Relaxed structures: I41/amd Sn(110) on Pnma HfSi(110)

12 cells of Sn(110) on 4 of HfSi(110), with [1-15] along [1-11]; the film is strained by +4.8% and −1.3% in the plane and −0.9% along its normal. The learned potential PET-MAD placed the film on the substrate, for up to three pairs of terminations. DFT then relaxed up to 6 Å on each side of the interface, with the rest of the substrate held and the rest of the film rigid, and the same atoms of each slab alone.

The interface (Hf56Si56Sn72), relaxed in r2SCAN+rVV10:
184
Lattice="5.2181 7.8175 0 -15.6543 7.8175 0 0 0 35.84" pbc="T T F"
Hf -4.66 3.127 6.822
Hf 0.558 3.127 6.822
Hf -9.878 10.945 6.822
Hf -4.66 10.945 6.822
Si -2.06 2.282 6.928
Si -12.496 10.099 6.928
Si -7.278 10.099 6.928
Si -2.06 10.099 6.928
Si -9.729 5.711 7.17
Si -4.511 5.711 7.17
Si 0.707 5.711 7.17
Si -9.729 13.528 7.17
Hf -7.203 4.872 7.821
Hf -1.985 4.872 7.821
Hf 3.233 4.871 7.821
Hf -7.203 12.689 7.821
Hf -13.71 7.909 8.247
Hf -8.492 7.909 8.247
Hf -3.274 7.909 8.247
Hf 1.944 7.909 8.247
Si -11.138 7.13 8.492
Si -5.92 7.13 8.492
Si -0.702 7.13 8.492
Si 4.516 7.13 8.492
Si -3.301 2.651 8.973
Si -13.738 10.468 8.973
Si -8.52 10.468 8.973
Si -3.302 10.468 8.973
Hf -0.644 1.857 9.37
Hf -11.08 9.675 9.37
Hf -5.862 9.675 9.37
Hf -0.644 9.675 9.37
Hf -4.59 4.856 9.845
Hf 0.629 4.856 9.845
Hf -9.808 12.674 9.845
Hf -4.59 12.674 9.845
Si -7.115 4.045 10.331
Si -1.896 4.045 10.331
Si -12.333 11.863 10.331
Si -7.115 11.863 10.331
Si -9.751 7.429 10.557
Si -4.533 7.429 10.557
Si 0.685 7.429 10.557
Si -9.751 15.247 10.557
Hf -12.41 6.631 10.979
Hf -7.192 6.631 10.979
Hf -1.974 6.631 10.979
Hf 3.244 6.631 10.979
Hf -3.262 1.8 11.508
Hf -13.698 9.617 11.508
Hf -8.48 9.617 11.508
Hf -3.262 9.617 11.508
Si -0.726 1 11.923
Si -11.163 8.818 11.923
Si -5.945 8.818 11.923
Si -0.726 8.818 11.923
Si -8.578 4.412 12.205
Si -3.351 4.415 12.21
Si 1.867 4.415 12.224
Si -8.576 12.23 12.219
Hf -5.881 3.593 12.653
Hf -0.662 3.595 12.664
Hf -11.105 11.415 12.67
Hf -5.895 11.409 12.671
Hf -9.795 6.617 13.134
Hf -4.561 6.617 13.133
Hf 0.653 6.621 13.15
Hf -9.789 14.441 13.148
Si -7.115 5.808 13.55
Si -1.899 5.812 13.585
Si 3.317 5.814 13.594
Si -7.131 13.63 13.573
Si -9.732 9.206 13.848
Si -4.525 9.208 13.833
Si 0.704 1.39 13.861
Si 0.706 9.201 13.855
Hf -12.404 8.395 14.29
Hf -7.193 8.395 14.264
Hf -1.972 8.393 14.278
Hf 3.255 8.397 14.291
Hf -3.249 3.59 14.759
Hf 1.958 3.594 14.809
Hf -8.47 11.395 14.801
Hf -3.263 11.394 14.754
Si -0.706 2.792 15.245
Si -11.136 10.611 15.236
Si -0.715 10.617 15.217
Si -5.946 10.589 15.27
Si -8.536 6.138 15.497
Si -8.537 13.968 15.547
Si -3.331 6.157 15.569
Si 1.906 6.187 15.574
Hf -5.895 5.396 15.918
Hf -5.881 13.17 15.929
Hf -0.666 5.382 15.967
Hf -11.102 13.19 15.99
Hf -4.575 8.416 16.329
Hf -15.001 8.427 16.408
Hf -9.807 8.384 16.362
Hf 0.617 8.43 16.411
Si -7.203 7.615 16.833
Si -12.369 7.543 16.932
Si -1.967 7.563 16.973
Si 3.304 7.627 16.96
Si -4.498 3.34 17.142
Si 0.65 3.23 17.232
Si -9.728 11.004 17.235
Si -4.536 11.024 17.202
Hf -12.388 10.131 17.501
Hf -1.967 10.133 17.463
Hf -1.992 2.385 17.565
Hf -7.114 10.149 17.698
Sn -9.215 5.967 18.382
Sn 2.983 4.994 18.581
Sn -9.775 14.027 18.586
Sn -2.174 5.12 18.709
Sn 0.535 6.413 18.75
Sn -6.923 13.058 18.741
Sn -5.501 7.502 18.928
Sn -6.451 4.688 18.986
Sn -10.477 8.588 19.283
Sn 0.593 9.439 19.31
Sn -14.18 8.884 19.608
Sn -8.913 11.294 20.049
Sn -1.533 1.065 20.171
Sn -2.573 9.671 20.326
Sn -5.279 10.786 20.301
Sn -0.088 3.821 20.62
Sn -7.632 8.587 20.726
Sn -3.354 6.805 20.789
Sn -11.908 10.782 20.771
Sn -11.515 13.964 21.145
Sn -12.143 6.905 21.168
Sn -4.584 3.952 21.324
Sn -8.165 5.497 21.422
Sn 0.8 7.378 21.614
Sn -2.065 4.091 22.872
Sn -9.897 7.991 22.949
Sn -13.921 9.583 22.866
Sn -1.452 10.394 22.934
Sn -5.374 12.429 22.87
Sn 1.999 4.932 22.961
Sn -5.797 6.279 23.01
Sn -5.67 9.261 22.994
Sn -9.495 11.146 22.987
Sn -9.206 14.195 22.975
Sn -1.678 7.306 23.086
Sn 2.851 8.931 23.059
Sn -0.196 3.002 25.048
Sn -4.11 4.956 25.048
Sn 0.239 6.259 25.048
Sn -8.023 6.911 25.048
Sn 4.587 7.562 25.048
Sn -3.675 8.214 25.048
Sn -11.937 8.865 25.048
Sn 0.674 9.517 25.048
Sn -7.588 10.168 25.048
Sn -3.24 11.471 25.048
Sn -11.502 12.122 25.048
Sn -7.154 13.425 25.048
Sn -2.368 2.308 27.097
Sn 1.98 3.611 27.097
Sn -6.282 4.262 27.097
Sn -1.933 5.565 27.097
Sn -10.195 6.217 27.097
Sn 2.415 6.868 27.097
Sn -5.847 7.52 27.097
Sn -14.109 8.171 27.097
Sn -1.498 8.822 27.097
Sn -9.76 9.474 27.097
Sn -5.412 10.777 27.097
Sn -9.325 12.731 27.097
Sn -0.385 1.385 29.094
Sn -4.298 3.34 29.094
Sn 0.05 4.643 29.094
Sn -8.212 5.294 29.094
Sn -3.863 6.597 29.094
Sn -12.125 7.248 29.094
Sn 0.485 7.9 29.094
Sn -7.777 8.552 29.094
Sn -3.429 9.854 29.094
Sn -11.691 10.506 29.094
Sn -7.342 11.809 29.094
Sn -11.256 13.763 29.094

The strained slab of I41/amd Sn(110) alone (Sn72), relaxed in r2SCAN+rVV10:
72
Lattice="5.2181 7.8175 0 -15.6543 7.8175 0 0 0 24" pbc="T T F"
Sn -3.064 1.668 6.955
Sn 1.287 2.971 6.953
Sn -6.977 3.625 6.954
Sn -2.628 4.928 6.953
Sn -10.889 5.578 6.953
Sn 1.72 6.229 6.953
Sn -6.54 6.881 6.954
Sn -14.802 7.534 6.951
Sn -2.194 8.182 6.955
Sn -10.453 8.836 6.953
Sn -6.105 10.139 6.951
Sn -10.02 12.091 6.955
Sn -0.755 1.57 8.848
Sn -4.669 3.526 8.847
Sn -0.32 4.828 8.847
Sn -8.583 5.481 8.848
Sn 4.028 6.132 8.846
Sn -12.496 7.435 8.847
Sn 0.113 8.084 8.85
Sn -8.146 8.738 8.847
Sn -3.8 10.041 8.848
Sn -12.062 10.691 8.85
Sn -7.712 11.994 8.848
Sn -4.235 6.782 8.85
Sn -2.42 3.505 10.942
Sn 1.929 4.809 10.942
Sn -6.335 5.457 10.944
Sn -1.987 6.76 10.944
Sn -10.247 7.415 10.942
Sn 2.362 8.064 10.943
Sn -5.898 8.717 10.943
Sn -14.162 9.367 10.944
Sn -1.55 10.02 10.942
Sn -9.813 10.671 10.944
Sn -5.464 11.973 10.943
Sn -9.377 13.929 10.942
Sn -0.233 3.003 13.005
Sn -4.147 4.958 13.005
Sn 0.202 6.26 13.005
Sn -8.06 6.912 13.005
Sn 4.55 7.563 13.005
Sn -3.712 8.215 13.005
Sn -11.974 8.866 13.005
Sn 0.636 9.518 13.005
Sn -7.626 10.169 13.005
Sn -3.277 11.472 13.005
Sn -11.539 12.124 13.005
Sn -7.191 13.427 13.005
Sn -2.405 2.309 15.054
Sn 1.943 3.612 15.054
Sn -6.319 4.263 15.054
Sn -1.97 5.566 15.054
Sn -10.232 6.218 15.054
Sn 2.378 6.869 15.054
Sn -5.884 7.521 15.054
Sn -14.146 8.172 15.054
Sn -1.535 8.824 15.054
Sn -9.797 9.475 15.054
Sn -5.449 10.778 15.054
Sn -9.363 12.732 15.054
Sn -0.422 1.387 17.052
Sn -4.335 3.341 17.052
Sn 0.013 4.644 17.052
Sn -8.249 5.295 17.052
Sn -3.901 6.598 17.052
Sn -12.163 7.25 17.052
Sn 0.448 7.901 17.052
Sn -7.814 8.553 17.052
Sn -3.466 9.856 17.052
Sn -11.728 10.507 17.052
Sn -7.379 11.81 17.052
Sn -11.293 13.764 17.052

The interface (Hf56Si56Sn72), relaxed in r2SCAN+rVV10:
184
Lattice="5.2181 7.8175 0 -15.6543 7.8175 0 0 0 35.84" pbc="T T F"
Si -9.777 5.686 6.52
Si -4.559 5.686 6.52
Si 0.659 5.686 6.52
Si -9.777 13.504 6.52
Hf -7.182 4.976 7.163
Hf -1.964 4.975 7.163
Hf 3.254 4.976 7.163
Hf -7.182 12.793 7.163
Hf -13.664 7.872 7.653
Hf -8.445 7.872 7.653
Hf -3.227 7.872 7.653
Hf 1.991 7.871 7.653
Si -11.091 7.2 7.777
Si -5.873 7.2 7.777
Si -0.655 7.2 7.777
Si 4.563 7.2 7.777
Si -3.266 2.686 8.069
Si -13.702 10.503 8.069
Si -8.484 10.503 8.069
Si -3.266 10.503 8.069
Hf -0.628 1.875 8.734
Hf -11.065 9.693 8.734
Hf -5.846 9.693 8.734
Hf -0.628 9.693 8.734
Hf -4.585 4.86 9.154
Hf 0.633 4.86 9.154
Hf -9.803 12.678 9.154
Hf -4.585 12.678 9.154
Si -7.121 4.039 9.603
Si -1.903 4.039 9.603
Si -12.339 11.857 9.603
Si -7.121 11.857 9.603
Si -9.754 7.442 9.893
Si -4.536 7.442 9.893
Si 0.682 7.442 9.893
Si -9.754 15.26 9.893
Hf -12.407 6.635 10.29
Hf -7.189 6.635 10.29
Hf -1.971 6.635 10.29
Hf 3.247 6.635 10.29
Hf -3.254 1.832 10.777
Hf -13.691 9.65 10.777
Hf -8.473 9.65 10.777
Hf -3.254 9.65 10.777
Si -0.721 1.013 11.251
Si -11.157 8.831 11.251
Si -5.939 8.831 11.251
Si -0.721 8.831 11.251
Si -8.547 4.419 11.512
Si -3.329 4.419 11.512
Si 1.889 4.419 11.512
Si -8.547 12.236 11.512
Hf -5.872 3.598 11.941
Hf -0.654 3.598 11.941
Hf -11.09 11.415 11.941
Hf -5.872 11.415 11.941
Hf -9.772 6.62 12.459
Hf -4.556 6.62 12.467
Hf 0.661 6.623 12.471
Hf -9.778 14.44 12.457
Si -7.088 5.815 12.878
Si -1.887 5.816 12.88
Si 3.33 5.818 12.879
Si -7.1 13.634 12.864
Si 0.743 1.407 13.135
Si -9.697 9.213 13.151
Si -4.478 9.208 13.172
Si 0.74 9.218 13.165
Hf -12.386 8.389 13.607
Hf -7.161 8.391 13.601
Hf -1.939 8.394 13.613
Hf 3.267 8.399 13.616
Hf -3.256 3.616 14.097
Hf 1.971 3.617 14.087
Hf -8.464 11.427 14.081
Hf -3.234 11.431 14.073
Si -0.688 2.81 14.492
Si -11.133 10.608 14.499
Si -5.932 10.616 14.507
Si -0.689 10.622 14.531
Si -8.534 6.201 14.812
Si -3.333 6.196 14.843
Si 1.908 6.207 14.85
Si -8.523 14.027 14.811
Hf -0.642 5.401 15.226
Hf -11.068 13.193 15.225
Hf -5.855 13.217 15.21
Hf -5.869 5.393 15.257
Hf -14.982 8.397 15.658
Hf -9.764 8.39 15.716
Hf 0.652 8.399 15.744
Hf -4.565 8.418 15.779
Si -7.152 7.612 16.227
Si -1.961 7.601 16.235
Si -12.287 7.558 16.299
Si 3.386 7.562 16.274
Si -4.514 11.061 16.394
Si 0.709 3.103 16.504
Si -9.745 10.934 16.464
Si -4.522 3.137 16.558
Hf -1.952 2.413 16.772
Hf -12.37 10.178 16.806
Hf -7.177 10.23 16.836
Hf -2.025 10.225 16.806
Hf -8.492 13.194 17.323
Hf 1.99 5.326 17.384
Hf -8.491 5.444 17.37
Hf -3.251 5.368 17.424
Si -0.587 4.556 17.827
Si -11.072 12.386 17.824
Si -5.922 12.436 17.804
Si -5.932 4.471 17.926
Sn -5.575 7.072 18.456
Sn -14.339 8.133 18.498
Sn -0.811 7.205 18.632
Sn 2.06 8.22 18.583
Sn -9.502 8.246 18.687
Sn -4.584 10.022 18.868
Sn -8.848 11.127 19.415
Sn -2.214 3.287 19.6
Sn -13.246 10.758 19.555
Sn -1.36 10.191 19.665
Sn 3.525 6.015 20.016
Sn -9.996 5.513 20.145
Sn -7.673 13.861 20.262
Sn -3.366 5.812 20.712
Sn -7.31 7.558 20.886
Sn -11.465 8.735 20.952
Sn -0.091 0.398 21.278
Sn 0.147 3.565 21.345
Sn 0.802 6.609 21.336
Sn -7.53 4.494 21.429
Sn 0.972 9.732 21.429
Sn -3.281 8.709 21.536
Sn -6.995 10.583 21.694
Sn -10.763 11.767 21.693
Sn -5.079 4.679 22.989
Sn -8.51 13.098 23.12
Sn -1.451 5.693 23.193
Sn -9.567 6.479 23.241
Sn -13.504 8.369 23.248
Sn -4.518 11.172 23.188
Sn -1.827 2.157 23.309
Sn 2.994 6.884 23.346
Sn -5.332 7.637 23.325
Sn -9.254 9.475 23.261
Sn -0.993 8.697 23.411
Sn -13.161 11.438 23.384
Sn 0.285 1.626 25.36
Sn -3.629 3.581 25.36
Sn 0.719 4.884 25.36
Sn -7.542 5.535 25.36
Sn -3.194 6.838 25.36
Sn -11.456 7.489 25.36
Sn 1.154 8.141 25.36
Sn -7.108 8.793 25.36
Sn -2.759 10.095 25.36
Sn -11.021 10.747 25.36
Sn -6.673 12.05 25.36
Sn -10.586 14.004 25.36
Sn -1.452 4.19 27.409
Sn 2.896 5.492 27.409
Sn -5.366 6.144 27.409
Sn -1.017 7.447 27.409
Sn -9.279 8.098 27.409
Sn 3.331 8.75 27.409
Sn -4.931 9.401 27.409
Sn -13.193 10.053 27.409
Sn -0.583 10.704 27.409
Sn -8.845 11.356 27.409
Sn -4.496 12.659 27.409
Sn -8.41 14.613 27.409
Sn -3.817 1.964 29.406
Sn 0.531 3.267 29.406
Sn -7.731 3.919 29.406
Sn -3.383 5.221 29.406
Sn -11.645 5.873 29.406
Sn 0.966 6.524 29.406
Sn -7.296 7.176 29.406
Sn -15.558 7.827 29.406
Sn -2.948 8.479 29.406
Sn -11.21 9.13 29.406
Sn -6.861 10.433 29.406
Sn -10.775 12.387 29.406
